Relaxed point defects in BeZnSi2As4 (I-4)

Each is one defect in a periodic cell, named by the atoms that it adds and removes. Nearby atoms may have rearranged, and its site needn't be the most stable one. Unless it was free, the lattice is the bulk crystal's, which may come from another functional.

Ge in place of one As atom (As23Be6GeSi12Zn6, atomic moments summing to 0.6 μB), relaxed in r2SCAN:
48
Lattice="2.7319 -8.1958 -5.4053 2.7319 8.1958 -5.4053 8.1958 -2.7319 5.4053" pbc="T T T"
Zn 5.472 -2.736 -8.1
As 6.939 -4.096 -6.703
As 4.019 -1.38 -6.696
As 9.496 -1.376 -6.698
As 6.903 1.388 -6.709
As 4.015 4.081 -6.706
Be 2.746 -8.188 -5.399
Si 5.486 -5.467 -5.423
Be 2.736 -2.746 -5.401
Be 8.211 -2.731 -5.402
Si 5.458 0.009 -5.426
Si 10.919 0.007 -5.401
As 6.854 -6.91 -4.121
As 4.101 -4.045 -4.117
As 9.561 -4.026 -4.114
As 6.819 -1.429 -4.114
As 12.3 -1.426 -4.112
As 4.077 1.439 -4.143
As 9.535 1.447 -4.098
As 6.834 4.054 -4.138
As 4.089 6.896 -4.107
Si 5.498 2.709 -2.758
Si 5.47 -8.196 -2.7
Zn 2.728 -5.46 -2.706
Zn 8.204 -5.464 -2.72
Si 5.46 -2.737 -2.698
Si 10.925 -2.725 -2.708
Zn 2.739 0.009 -2.72
Zn 8.184 -0.013 -2.71
Zn 8.197 5.443 -2.692
As 9.627 -6.82 -1.296
As 6.768 -4.115 -1.305
As 4.151 -1.357 -1.305
As 9.62 -1.348 -1.279
As 1.307 1.351 -1.296
As 9.648 4.123 -1.278
Ge 6.703 1.344 -1.237
Be 5.463 -5.45 -0.002
Si 2.716 -2.729 -0.022
Si 8.192 -2.741 0.007
Be 5.462 -0.061 0.01
Be 10.918 0.005 0.001
Si 8.213 2.721 -0.01
As 9.578 -4.174 1.291
As 6.824 -1.323 1.317
As 9.588 1.297 1.316
Si 8.195 -5.452 2.71
Si 8.203 -0.003 2.706

Li in place of one Zn atom (As48Be12LiSi24Zn11, charge -1), relaxed in r2SCAN:
96
Lattice="-8.1958 -8.1958 -5.4053 8.1958 -8.1958 -5.4053 5.4639 -5.4639 10.8106" pbc="T T T"
Li 0 -13.657 -8.105
As 1.422 -15.01 -6.709
As -1.423 -12.307 -6.708
As 4.019 -12.302 -6.705
Si 0.025 -16.387 -5.422
Be 2.721 -13.675 -5.414
Be -2.719 -13.644 -5.414
Si -5.465 -10.917 -5.401
Si -0.027 -10.936 -5.418
Si 5.454 -10.928 -5.415
Be -2.743 -8.191 -5.399
Be 2.727 -8.208 -5.404
Be 8.182 -8.181 -5.393
As -1.369 -14.961 -4.115
As 4.089 -14.952 -4.107
As 1.367 -12.363 -4.114
As 6.839 -12.354 -4.108
As -6.835 -9.479 -4.1
As -1.373 -9.48 -4.106
As 4.076 -9.507 -4.101
As -4.098 -6.896 -4.102
As 1.38 -6.897 -4.105
As 6.844 -6.888 -4.099
Zn 2.735 -16.399 -2.705
Si 0.001 -13.664 -2.709
Si 5.47 -13.66 -2.703
Zn -2.721 -10.929 -2.708
Zn 2.721 -10.942 -2.705
Zn 8.197 -10.914 -2.704
Si -5.467 -8.186 -2.671
Si -0.002 -8.191 -2.7
Si 5.472 -8.192 -2.732
Zn -2.74 -5.463 -2.702
Zn 2.744 -5.459 -2.703
As 4.159 -17.749 -1.289
As 1.297 -15.04 -1.298
As 6.76 -15.037 -1.292
As -1.293 -12.288 -1.296
As 4.164 -12.287 -1.295
As -4.152 -9.584 -1.298
As 1.298 -9.571 -1.295
As 6.76 -9.563 -1.299
As -1.297 -6.813 -1.292
As 4.177 -6.823 -1.301
As 1.302 -4.107 -1.293
Be 5.478 -16.403 0.01
Si 2.735 -13.671 0.002
Si 8.197 -13.662 0.001
Be -5.461 -10.926 0.003
Be 0 -10.926 0.002
Be 5.468 -10.925 -0.008
Si -2.733 -8.198 -0.001
Si 2.738 -8.192 -0.008
Be 0.001 -5.458 0.005
As 1.368 -17.686 1.3
As 6.818 -17.694 1.307
As 4.106 -15.105 1.303
As 9.586 -15.08 1.304
As -4.102 -12.219 1.301
As 1.36 -12.223 1.295
As 6.814 -12.225 1.296
As -1.353 -9.628 1.303
As 4.112 -9.632 1.293
As 9.566 -9.639 1.302
As 1.359 -6.759 1.299
As 4.111 -4.167 1.294
Si 2.737 -16.398 2.732
Si 8.189 -16.395 2.676
Zn 5.469 -13.672 2.703
Zn -0.011 -13.643 2.706
Zn 10.934 -13.649 2.711
Si -2.731 -10.921 2.712
Si 2.738 -10.928 2.702
Si 8.195 -10.938 2.704
Zn 0.006 -8.195 2.71
Zn 5.472 -8.192 2.695
Si 2.732 -5.455 2.702
As 1.42 -15.001 4.104
As 6.898 -15.028 4.109
As -1.435 -12.293 4.118
As 4.031 -12.312 4.108
As 9.483 -12.309 4.115
As 1.444 -9.555 4.108
As 6.898 -9.554 4.108
As 4.031 -6.839 4.105
As 1.431 -4.085 4.11
Si 10.935 -10.955 5.415
Si -0.009 -10.901 5.419
Si 5.463 -10.932 5.401
Be 2.733 -8.191 5.406
Be 8.201 -8.201 5.41
Si 5.463 -5.464 5.404
As 4.09 -9.493 6.703
As 6.842 -6.899 6.703
Si 5.463 -8.196 8.111
As 4.17 -6.817 9.517

In in place of one Si atom (As48Be12InSi23Zn12, charge -1), relaxed in r2SCAN:
96
Lattice="-8.1958 -8.1958 -5.4053 8.1958 -8.1958 -5.4053 5.4639 -5.4639 10.8106" pbc="T T T"
Zn 0.029 -13.641 -8.147
As 1.572 -14.883 -6.803
As -1.429 -12.317 -6.716
As 4.064 -12.276 -6.713
In 0.001 -16.385 -5.411
Be -2.759 -13.616 -5.391
Be 2.783 -13.623 -5.42
Si -5.481 -10.902 -5.398
Si -0.002 -10.935 -5.418
Si 5.482 -10.91 -5.417
Be 2.712 -8.217 -5.409
As -4.033 -6.895 -4.156
As 4.082 -14.963 -4.104
As 1.364 -12.372 -4.117
As 6.844 -12.383 -4.145
As -6.834 -9.459 -4.098
As -1.375 -9.502 -4.115
As 4.053 -9.507 -4.139
As 1.38 -6.899 -4.108
As 6.836 -6.913 -4.091
As -1.502 -14.826 -4.011
Zn 2.755 -16.416 -2.671
Si 5.464 -13.657 -2.719
Si -0.044 -13.624 -2.685
Zn -2.733 -10.921 -2.687
Zn 2.723 -10.94 -2.713
Zn 8.182 -10.937 -2.74
Si -0.001 -8.202 -2.711
Si 5.431 -8.242 -2.724
Si -5.422 -8.143 -2.729
Zn -2.718 -5.461 -2.715
Zn 2.744 -5.468 -2.697
As 6.635 -9.698 -1.397
As 4.195 -17.755 -1.259
As 1.27 -15.043 -1.317
As 6.772 -15.019 -1.306
As 4.136 -12.313 -1.303
As -1.289 -12.239 -1.253
As -4.174 -9.555 -1.296
As 1.3 -9.57 -1.297
As -1.297 -6.827 -1.304
As 4.179 -6.826 -1.297
As 1.305 -4.104 -1.295
Be 5.476 -21.836 0.007
Be 5.483 -16.369 -0.005
Si -2.711 -13.662 0.009
Si 2.704 -13.682 -0.017
Si 8.2 -13.645 -0.004
Be 5.421 -10.957 -0.023
Be 0.006 -10.902 0.027
Si -2.733 -8.196 0.002
Si 2.738 -8.192 -0.005
Be 0.006 -5.476 -0.019
As 1.361 -17.697 1.291
As 6.838 -17.658 1.266
As 4.098 -15.094 1.286
As 9.576 -15.079 1.298
As -4.077 -12.238 1.303
As 1.361 -12.221 1.3
As 6.831 -12.211 1.289
As -1.351 -9.612 1.315
As 4.124 -9.617 1.296
As 1.367 -6.754 1.294
As 4.088 -4.134 1.297
As 9.696 -9.753 1.391
Si 2.735 -16.399 2.699
Si 8.205 -16.382 2.696
Zn 0.012 -13.661 2.705
Zn 5.47 -13.655 2.671
Zn 10.941 -13.656 2.71
Si 8.245 -10.964 2.718
Si -2.722 -10.923 2.713
Si 2.748 -10.918 2.691
Zn 0.017 -8.182 2.707
Zn 5.446 -8.168 2.739
Si 2.731 -5.45 2.708
As 1.444 -15.017 4.108
As 6.884 -15.018 4.09
As -1.417 -12.296 4.112
As 4.049 -12.297 4.09
As 9.494 -12.346 4.146
As 6.915 -9.563 4.089
As 1.451 -9.546 4.103
As 4.009 -6.825 4.143
As 1.43 -4.07 4.101
Be 2.764 -13.659 5.375
Si 0.021 -10.919 5.399
Si 5.478 -10.925 5.393
Si 10.935 -10.948 5.415
Be 2.727 -8.187 5.421
Be 8.2 -8.212 5.392
Be 2.763 -2.765 5.418
As 4.104 -9.485 6.696
As 6.864 -6.908 6.694
Si 5.481 -8.192 8.103
As 4.195 -6.807 9.515

In in place of one Si atom (As48Be12InSi23Zn12, atomic moments summing to 0.6 μB), relaxed in r2SCAN:
96
Lattice="-8.1958 -8.1958 -5.4053 8.1958 -8.1958 -5.4053 5.4639 -5.4639 10.8106" pbc="T T T"
Zn 0.009 -13.641 -8.139
As 1.587 -14.882 -6.802
As -1.431 -12.316 -6.708
As 4.072 -12.272 -6.721
In 0.012 -16.377 -5.412
Be -2.77 -13.613 -5.391
Be 2.787 -13.6 -5.425
Si -5.481 -10.899 -5.405
Si -0.001 -10.931 -5.415
Si 5.483 -10.902 -5.416
Be 2.711 -8.214 -5.405
As -4.03 -6.894 -4.158
As 4.085 -14.952 -4.113
As 1.369 -12.368 -4.118
As 6.838 -12.377 -4.139
As -6.836 -9.457 -4.102
As -1.376 -9.497 -4.119
As 4.054 -9.507 -4.134
As 1.38 -6.897 -4.111
As 6.838 -6.916 -4.09
As -1.506 -14.83 -4.013
Zn 2.751 -16.386 -2.685
Si 5.463 -13.651 -2.705
Si -0.037 -13.621 -2.692
Zn -2.729 -10.92 -2.695
Zn 2.721 -10.935 -2.709
Zn 8.196 -10.929 -2.736
Si -0.001 -8.199 -2.714
Si 5.429 -8.233 -2.716
Si -5.414 -8.149 -2.734
Zn -2.714 -5.46 -2.72
Zn 2.739 -5.466 -2.7
As 6.633 -9.71 -1.39
As 4.183 -17.761 -1.275
As 1.271 -15.042 -1.317
As 6.771 -15.025 -1.304
As 4.129 -12.31 -1.299
As -1.289 -12.238 -1.263
As -4.166 -9.558 -1.296
As 1.298 -9.567 -1.299
As -1.295 -6.822 -1.305
As 4.173 -6.821 -1.295
As 1.304 -4.103 -1.297
Be 5.47 -21.832 0.004
Be 5.471 -16.368 -0.004
Si -2.705 -13.665 -0.004
Si 2.703 -13.681 -0.008
Si 8.201 -13.65 -0.002
Be -5.423 -10.964 0.003
Be 5.417 -10.961 -0.015
Be 0.005 -10.902 0.019
Si -2.729 -8.191 -0.001
Si 2.733 -8.192 -0.005
Be 0.007 -5.469 -0.016
As 1.36 -17.696 1.288
As 6.838 -17.67 1.273
As 4.095 -15.1 1.29
As 9.58 -15.081 1.295
As -4.074 -12.247 1.297
As 1.354 -12.219 1.296
As 6.827 -12.219 1.289
As -1.35 -9.612 1.311
As 4.117 -9.619 1.296
As 1.362 -6.752 1.293
As 4.086 -4.128 1.294
As 9.71 -9.771 1.394
Si 2.729 -16.402 2.702
Si 8.205 -16.377 2.697
Zn 0.008 -13.66 2.702
Zn 5.47 -13.659 2.676
Zn 10.945 -13.658 2.708
Si 8.237 -10.972 2.72
Si -2.722 -10.925 2.702
Si 2.743 -10.924 2.691
Zn 0.016 -8.185 2.705
Zn 5.446 -8.184 2.734
Si 2.734 -5.45 2.699
As 1.441 -15.014 4.105
As 6.885 -15.018 4.092
As 9.499 -12.355 4.143
As -1.421 -12.298 4.113
As 4.049 -12.298 4.087
As 6.918 -9.566 4.088
As 1.449 -9.544 4.101
As 4.012 -6.824 4.132
As 1.429 -4.077 4.099
Be 2.764 -13.66 5.37
Si 0.021 -10.923 5.394
Si 5.476 -10.926 5.392
Si 10.927 -10.948 5.415
Be 2.73 -8.191 5.414
Be 8.198 -8.212 5.39
As 4.104 -9.483 6.69
As 6.864 -6.907 6.689
Si 5.482 -8.193 8.098
As 4.199 -6.807 9.512

Sc in place of one Si atom (As24Be6ScSi11Zn6, charge -1), loosely relaxed in r2SCAN:
48
Lattice="2.7319 -8.1958 -5.4053 2.7319 8.1958 -5.4053 8.1958 -2.7319 5.4053" pbc="T T T"
Be 5.458 -0.004 -10.782
Zn 5.423 -2.731 -8.138
As 3.868 -1.484 -6.795
As 7.059 1.48 -6.79
As 6.87 -4.029 -6.685
As 9.478 -1.393 -6.712
As 4.044 4.084 -6.699
Si 5.465 -5.455 -5.415
Be 8.19 -2.75 -5.398
Sc 5.458 0.003 -5.403
Si 10.911 -0.041 -5.406
As 6.888 -6.904 -4.176
As 9.512 -4.043 -4.16
As 4.089 -4.031 -4.123
As 12.277 -1.463 -4.091
As 9.568 1.409 -4.096
As 6.83 4.032 -4.111
As 4.111 6.909 -4.099
As 6.935 -1.57 -4.001
As 3.975 1.585 -4.012
Si 5.521 -8.15 -2.728
Zn 2.749 -5.473 -2.719
Zn 8.19 -5.474 -2.707
Si 5.511 -2.794 -2.672
Si 10.867 -2.777 -2.721
Zn 2.725 0.007 -2.684
Zn 8.22 -0.028 -2.684
Si 10.939 2.726 -2.691
Si 5.411 2.79 -2.68
As 9.6 -6.86 -1.296
As 4.198 -1.369 -1.319
As 9.663 -1.351 -1.274
As 1.277 1.346 -1.273
As 6.76 1.375 -1.345
As 9.636 4.108 -1.293
As 6.796 -4.137 -1.238
Be 5.512 -5.451 0.03
Be 10.884 -5.511 -0.022
Si 2.743 -2.716 -0.008
Si 8.228 -2.722 0.006
Be 5.502 0.003 -0.042
Be 10.909 0.043 0.016
Si 8.17 2.736 -0.019
As 9.583 -4.178 1.3
As 6.827 -1.304 1.284
As 9.536 1.304 1.259
Zn 5.464 -2.736 2.698
Si 8.197 -0.009 2.703

Sc in place of one Si atom (As24Be6ScSi11Zn6, charge +1), relaxed in r2SCAN:
48
Lattice="2.7319 -8.1958 -5.4053 2.7319 8.1958 -5.4053 8.1958 -2.7319 5.4053" pbc="T T T"
Zn 5.461 -2.725 -8.154
As 3.883 -1.477 -6.769
As 7.041 1.446 -6.762
As 6.879 -4.034 -6.68
As 9.47 -1.392 -6.713
As 4.039 4.09 -6.708
Si 5.466 -5.464 -5.44
Be 8.204 -2.768 -5.429
Si 10.92 -0.046 -5.429
Be 2.738 8.179 -5.408
Sc 5.482 -0.04 -5.317
As 6.896 -6.899 -4.18
As 9.508 -4.069 -4.159
As 4.089 -4.051 -4.12
As 12.307 -1.452 -4.105
As 9.569 1.382 -4.089
As 6.84 4.037 -4.108
As 4.109 6.903 -4.117
As 7.023 -1.622 -3.96
As 3.937 1.592 -4.038
Si 5.514 -8.15 -2.757
Si 10.895 -2.787 -2.776
Zn 2.752 -5.477 -2.719
Zn 8.193 -5.487 -2.713
Si 5.518 -2.812 -2.688
Zn 2.749 0.01 -2.699
Zn 8.236 -0.023 -2.667
Si 5.407 2.787 -2.725
As 9.62 -6.872 -1.298
As 4.215 -1.368 -1.312
As 9.708 -1.387 -1.263
As 1.265 1.349 -1.281
As 6.75 1.374 -1.347
As 9.644 4.106 -1.303
As 6.792 -4.17 -1.223
Be 10.889 -5.512 -0.052
Be 5.502 0.009 -0.052
Be 5.507 -5.475 0.019
Si 2.754 -2.724 -0.028
Si 8.233 -2.742 -0.016
Be 10.918 0.06 -0.027
Si 8.181 2.733 -0.047
As 9.609 -4.169 1.3
As 6.826 -1.321 1.269
As 9.558 1.328 1.262
Si 8.216 -5.466 2.673
Zn 5.467 -2.732 2.69
Si 8.205 -0.012 2.655

Sc in place of one Si atom (As24Be6ScSi11Zn6, atomic moments summing to 0.6 μB), loosely relaxed in r2SCAN:
48
Lattice="2.7319 -8.1958 -5.4053 2.7319 8.1958 -5.4053 8.1958 -2.7319 5.4053" pbc="T T T"
Be 5.466 -0.005 -10.801
Zn 5.44 -2.718 -8.143
As 3.868 -1.478 -6.788
As 7.061 1.476 -6.792
As 6.877 -4.029 -6.688
As 9.483 -1.388 -6.72
As 4.045 4.091 -6.705
Si 5.471 -5.457 -5.433
Be 8.208 -2.755 -5.426
Sc 5.479 -0.016 -5.379
Si 10.916 -0.037 -5.418
As 6.896 -6.897 -4.184
As 9.515 -4.053 -4.166
As 4.093 -4.037 -4.128
As 12.294 -1.453 -4.103
As 9.568 1.403 -4.095
As 6.841 4.035 -4.114
As 4.113 6.911 -4.11
As 6.982 -1.597 -3.984
As 3.958 1.587 -4.022
Si 5.525 -8.147 -2.75
Si 10.88 -2.775 -2.756
Zn 2.75 -5.468 -2.724
Zn 8.195 -5.477 -2.716
Si 5.515 -2.801 -2.683
Zn 2.731 0.004 -2.689
Zn 8.227 -0.022 -2.682
Si 5.414 2.791 -2.705
As 9.609 -6.864 -1.302
As 4.205 -1.369 -1.317
As 9.683 -1.362 -1.274
As 1.274 1.352 -1.281
As 6.76 1.378 -1.347
As 9.643 4.115 -1.303
As 6.802 -4.149 -1.237
Be 5.504 0.007 -0.056
Be 5.514 -5.454 0.02
Be 10.885 -5.517 -0.038
Si 2.75 -2.72 -0.016
Si 8.234 -2.728 -0.007
Be 10.912 0.057 -0.007
Si 8.182 2.74 -0.04
As 9.597 -4.176 1.295
As 6.832 -1.302 1.268
As 9.547 1.323 1.262
Si 8.212 -5.466 2.693
Zn 5.475 -2.727 2.681
Si 8.203 -0.005 2.678

Sc in place of one Si atom (As24Be6ScSi11Zn6, charge -2, atomic moments summing to 0.3 μB), loosely relaxed in r2SCAN:
48
Lattice="2.7319 -8.1958 -5.4053 2.7319 8.1958 -5.4053 8.1958 -2.7319 5.4053" pbc="T T T"
Zn 5.547 -2.812 -8.084
Si 8.201 -0.022 -8.1
Zn 5.423 2.724 -8.067
As 4.031 -1.444 -6.781
As 9.47 -1.409 -6.681
As 6.893 1.349 -6.719
As 3.999 4.114 -6.707
As 6.838 -4.032 -6.489
Si 5.409 -0.047 -5.465
Si 10.913 -0.017 -5.401
Be 2.745 8.177 -5.391
Si 5.426 -5.417 -5.303
Be 8.159 -2.685 -5.305
As 4.007 1.375 -4.322
As 6.933 4.112 -4.31
As 6.838 -6.93 -4.105
As 4.004 -4 -4.051
As 9.582 -4.025 -4.136
As 12.305 -1.453 -4.111
As 6.804 -1.378 -4.096
As 9.535 1.46 -4.146
As 4.105 6.868 -4.116
Zn 8.229 -5.474 -2.753
Zn 2.736 0.06 -2.763
Si 5.444 -2.695 -2.698
Si 10.916 -2.749 -2.7
Zn 8.133 0.071 -2.707
Sc 5.468 2.736 -2.705
Zn 8.167 5.409 -2.684
As 6.811 -4.091 -1.374
As 9.58 -1.343 -1.384
As 9.625 -6.831 -1.303
As 4.173 -1.267 -1.334
As 1.326 1.351 -1.254
As 9.627 4.08 -1.277
As 6.858 1.298 -1.103
Be 5.518 -5.425 -0.097
Si 2.773 -2.688 -0.061
Be 10.873 -0.036 -0.085
Be 10.923 -5.466 -0.005
Si 8.195 -2.711 -0.012
Be 5.508 -0.04 0.079
Si 8.27 2.667 0.093
As 9.574 -4.161 1.264
As 9.664 1.217 1.344
As 6.828 -1.342 1.355
Si 8.194 -5.448 2.679
Si 8.226 -0.028 2.738

Cu in place of one Be atom (As48Be11CuSi24Zn12, charge -1), relaxed in r2SCAN:
96
Lattice="-8.1958 -8.1958 -5.4053 8.1958 -8.1958 -5.4053 5.4639 -5.4639 10.8106" pbc="T T T"
Zn -0.005 -13.655 -8.108
As 1.427 -15.034 -6.717
As -1.433 -12.299 -6.695
As 4.001 -12.34 -6.7
Be 2.708 -13.683 -5.41
Si 5.449 -10.951 -5.44
Si -5.445 -10.937 -5.378
Si -0.007 -10.922 -5.404
Be -2.735 -8.193 -5.404
Be 2.738 -8.199 -5.406
As -1.362 -14.966 -4.109
As 4.089 -14.951 -4.11
As 1.378 -12.358 -4.109
As 6.839 -12.356 -4.112
As -6.8 -9.531 -4.077
As -1.374 -9.482 -4.101
As 4.098 -9.496 -4.119
As -4.099 -6.899 -4.121
As 1.384 -6.897 -4.112
As 6.798 -6.856 -4.077
Zn 2.746 -16.396 -2.699
Si 0.003 -13.656 -2.704
Si 5.471 -13.657 -2.711
Zn -2.727 -10.929 -2.696
Zn 2.742 -10.919 -2.706
Zn 8.209 -10.931 -2.699
Si -5.45 -8.22 -2.704
Si 0.002 -8.183 -2.701
Si 5.448 -8.173 -2.704
Zn -2.744 -5.464 -2.723
Zn 2.729 -5.452 -2.694
As 4.163 -17.758 -1.289
As 1.299 -15.036 -1.299
As 6.753 -15.039 -1.295
As -1.292 -12.284 -1.289
As 4.17 -12.286 -1.302
As -4.144 -9.563 -1.28
As 1.296 -9.567 -1.295
As 6.754 -9.568 -1.31
As -1.296 -6.798 -1.303
As 4.149 -6.824 -1.282
As 1.302 -4.099 -1.283
Be 5.46 -16.4 -0.002
Si -2.734 -13.65 0.01
Si 2.737 -13.658 -0.006
Si 8.197 -13.675 -0.004
Be -5.45 -10.927 0.005
Be 0.003 -10.92 0.003
Be 5.465 -10.921 -0.009
Si -2.717 -8.182 -0.004
Si 2.721 -8.19 0.009
Si 8.198 -8.209 -0.014
Be 0.003 -5.451 0.002
Be 5.477 -5.481 -0.001
As 1.327 -17.657 1.295
As 6.823 -17.691 1.29
As 4.109 -15.099 1.293
As 9.567 -15.098 1.301
As -4.099 -12.213 1.312
As 1.366 -12.223 1.29
As 6.822 -12.223 1.287
As -1.348 -9.607 1.291
As 4.108 -9.629 1.296
As 9.577 -9.631 1.296
As 1.349 -6.752 1.309
As 4.138 -4.19 1.298
Si 2.724 -16.388 2.705
Si 8.192 -16.406 2.704
Zn 0.012 -13.654 2.703
Zn 5.47 -13.663 2.692
Zn 10.925 -13.663 2.701
Si -2.704 -10.913 2.703
Si 2.737 -10.926 2.705
Si 8.202 -10.933 2.7
Zn 0.008 -8.196 2.715
Zn 5.467 -8.195 2.704
Si 2.739 -5.46 2.705
As 1.435 -15.017 4.118
As 6.897 -15.016 4.108
As -1.394 -12.268 4.075
As 4.034 -12.316 4.101
As 9.493 -12.301 4.113
As 6.901 -9.555 4.106
As 1.467 -9.528 4.115
As 4.039 -6.833 4.115
As 1.436 -4.093 4.122
Cu 13.657 -13.659 5.404
Si 0.008 -10.913 5.371
Si 5.463 -10.939 5.393
Si 10.905 -10.915 5.432
Be 2.752 -8.184 5.413
Be 8.175 -8.173 5.408
As 4.1 -9.505 6.688
As 6.827 -6.89 6.716
Si 5.446 -8.208 8.11
As 4.122 -6.861 9.482

Cu in place of one Be atom (As48Be11CuSi24Zn12, atomic moments summing to 0.6 μB), relaxed in r2SCAN:
96
Lattice="-8.1958 -8.1958 -5.4053 8.1958 -8.1958 -5.4053 5.4639 -5.4639 10.8106" pbc="T T T"
Zn 0.016 -13.656 -8.118
As 1.435 -15.038 -6.727
As -1.432 -12.306 -6.714
As 3.995 -12.34 -6.716
Be 2.709 -13.678 -5.417
Si -5.423 -10.966 -5.409
Si 5.421 -10.971 -5.42
Si -0.003 -10.926 -5.413
As -1.368 -14.964 -4.124
As 4.079 -14.96 -4.119
As 1.369 -12.368 -4.119
As 6.835 -12.368 -4.118
As -6.777 -9.559 -4.108
As -1.375 -9.488 -4.114
As 4.075 -9.5 -4.125
As -4.077 -6.896 -4.127
As 1.381 -6.901 -4.114
As 6.78 -6.834 -4.102
Zn 2.732 -16.392 -2.706
Si -0.004 -13.66 -2.709
Si 5.459 -13.662 -2.714
Zn -2.719 -10.927 -2.701
Zn 2.727 -10.93 -2.713
Zn 8.188 -10.934 -2.715
Si -5.442 -8.21 -2.722
Si 0.003 -8.194 -2.707
Si 5.444 -8.186 -2.724
Zn -2.73 -5.468 -2.712
Zn 2.731 -5.463 -2.708
As 4.161 -17.739 -1.293
As 1.294 -15.032 -1.299
As 6.761 -15.032 -1.304
As -1.289 -12.281 -1.29
As 4.162 -12.283 -1.308
As -4.148 -9.57 -1.293
As 1.3 -9.572 -1.299
As 6.757 -9.566 -1.325
As -1.29 -6.809 -1.303
As 4.157 -6.825 -1.3
As 1.302 -4.113 -1.295
Be -0.021 -16.366 0
Be 5.464 -16.383 -0.009
Si 2.73 -13.656 -0.006
Si 8.199 -13.658 -0.006
Si -2.728 -13.647 0.011
Be -5.453 -10.921 -0.001
Be 0.003 -10.917 0.001
Be 5.465 -10.922 -0.023
Si -2.721 -8.184 -0.005
Si 2.725 -8.193 -0.001
Si 8.195 -8.206 -0.021
Be 0.006 -5.46 -0.003
Be 5.477 -5.482 -0.016
As 1.322 -17.655 1.295
As 6.822 -17.684 1.277
As 4.108 -15.091 1.289
As 9.58 -15.093 1.297
As -4.098 -12.213 1.31
As 1.363 -12.213 1.296
As 6.822 -12.216 1.283
As -1.348 -9.612 1.293
As 4.12 -9.623 1.28
As 9.574 -9.629 1.284
As 1.359 -6.75 1.3
As 4.15 -4.192 1.296
Si 2.731 -16.387 2.693
Si 8.192 -16.396 2.694
Zn 0.012 -13.656 2.705
Zn 5.472 -13.66 2.687
Zn 10.931 -13.645 2.708
Si -2.717 -10.903 2.708
Si 2.749 -10.915 2.695
Si 8.197 -10.922 2.693
Zn 0.013 -8.188 2.704
Zn 5.469 -8.192 2.697
Si 2.748 -5.462 2.699
As 1.443 -15.017 4.107
As 6.897 -15.019 4.098
As 4.039 -12.304 4.093
As 9.487 -12.296 4.107
As -1.37 -12.241 4.098
As 1.476 -9.516 4.103
As 6.899 -9.548 4.105
As 4.047 -6.829 4.115
As 1.445 -4.083 4.104
Be 2.741 -13.655 5.393
Be 8.192 -13.659 5.394
Cu 13.655 -13.658 5.401
Si 0.043 -10.887 5.389
Si 5.469 -10.934 5.395
Si 10.889 -10.89 5.409
Be 2.761 -8.178 5.41
As 4.094 -9.505 6.691
As 6.83 -6.891 6.721
Si 5.452 -8.211 8.113
As 4.103 -6.884 9.506

Cu in place of one Be atom (As48Be11CuSi24Zn12, charge +2, atomic moments summing to 0.6 μB), loosely relaxed in r2SCAN:
96
Lattice="-8.1958 -8.1958 -5.4053 8.1958 -8.1958 -5.4053 5.4639 -5.4639 10.8106" pbc="T T T"
Zn 0.029 -13.636 -8.109
As 1.43 -15.043 -6.731
As -1.439 -12.307 -6.719
As 4.008 -12.343 -6.725
Be 2.709 -13.669 -5.416
Si 5.421 -10.973 -5.398
Si 0.003 -10.933 -5.417
As -1.371 -14.965 -4.126
As 4.077 -14.959 -4.125
As 1.372 -12.373 -4.121
As 6.84 -12.381 -4.119
As -6.779 -9.575 -4.145
As -1.378 -9.495 -4.127
As 4.077 -9.497 -4.126
As -4.073 -6.899 -4.136
As 1.377 -6.902 -4.122
As 6.789 -6.827 -4.125
Zn 2.713 -16.376 -2.721
Si -0.007 -13.661 -2.713
Si 5.455 -13.663 -2.708
Zn -2.724 -10.926 -2.716
Zn 2.722 -10.934 -2.712
Zn 8.176 -10.938 -2.716
Si -5.454 -8.195 -2.735
Si 0 -8.203 -2.719
Si 5.451 -8.197 -2.722
Zn -2.719 -5.47 -2.711
Zn 2.736 -5.474 -2.726
As 4.159 -17.716 -1.302
As 1.288 -15.031 -1.303
As 6.769 -15.032 -1.303
As -1.294 -12.276 -1.303
As 4.159 -12.282 -1.309
As -4.16 -9.578 -1.316
As 1.299 -9.573 -1.303
As 6.767 -9.567 -1.324
As -1.289 -6.823 -1.307
As 4.163 -6.82 -1.31
As 1.3 -4.133 -1.305
Si 2.694 -19.058 -0.007
Be 5.468 -16.367 -0.014
Si 2.722 -13.663 -0.008
Si -2.731 -13.643 -0.007
Si 8.207 -13.641 -0.011
Be -5.465 -10.903 -0.019
Be -0.01 -10.919 -0.007
Be 5.459 -10.932 -0.024
Si -2.741 -8.181 -0.022
Si 2.732 -8.199 -0.01
Si 8.194 -8.205 -0.011
Be 0.004 -5.472 -0.013
Be 5.483 -5.487 -0.025
Si 2.78 -2.794 -0.029
As 1.315 -17.652 1.289
As 6.821 -17.671 1.279
As 4.111 -15.084 1.286
As 9.595 -15.095 1.298
As -4.101 -12.203 1.286
As 1.354 -12.199 1.295
As 6.824 -12.219 1.278
As -1.353 -9.609 1.276
As 4.12 -9.628 1.274
As 9.577 -9.632 1.281
As 1.362 -6.754 1.287
As 4.156 -4.199 1.287
Si 2.736 -16.391 2.675
Si 8.2 -16.381 2.708
Zn 0.006 -13.686 2.69
Zn 5.473 -13.66 2.685
Zn 10.928 -13.597 2.701
Si -2.737 -10.888 2.7
Si 2.746 -10.915 2.704
Si 8.196 -10.921 2.683
Zn 0 -8.175 2.682
Zn 5.466 -8.196 2.69
Si 2.751 -5.464 2.685
As 1.448 -15.022 4.094
As 6.897 -15.013 4.103
As 4.039 -12.306 4.092
As 9.489 -12.288 4.11
As -1.358 -12.239 4.076
As 1.459 -9.5 4.089
As 6.901 -9.548 4.09
As 4.046 -6.833 4.103
As 1.458 -4.077 4.088
Be 2.741 -13.661 5.383
Be 8.192 -13.651 5.394
Si 0.047 -10.873 5.406
Si 5.476 -10.932 5.382
Be 2.765 -8.169 5.407
Be 8.173 -8.176 5.385
As 4.084 -9.513 6.675
As 6.826 -6.895 6.698
Si 5.465 -8.221 8.098
As 4.092 -6.888 9.476
Cu 5.453 -5.463 10.795
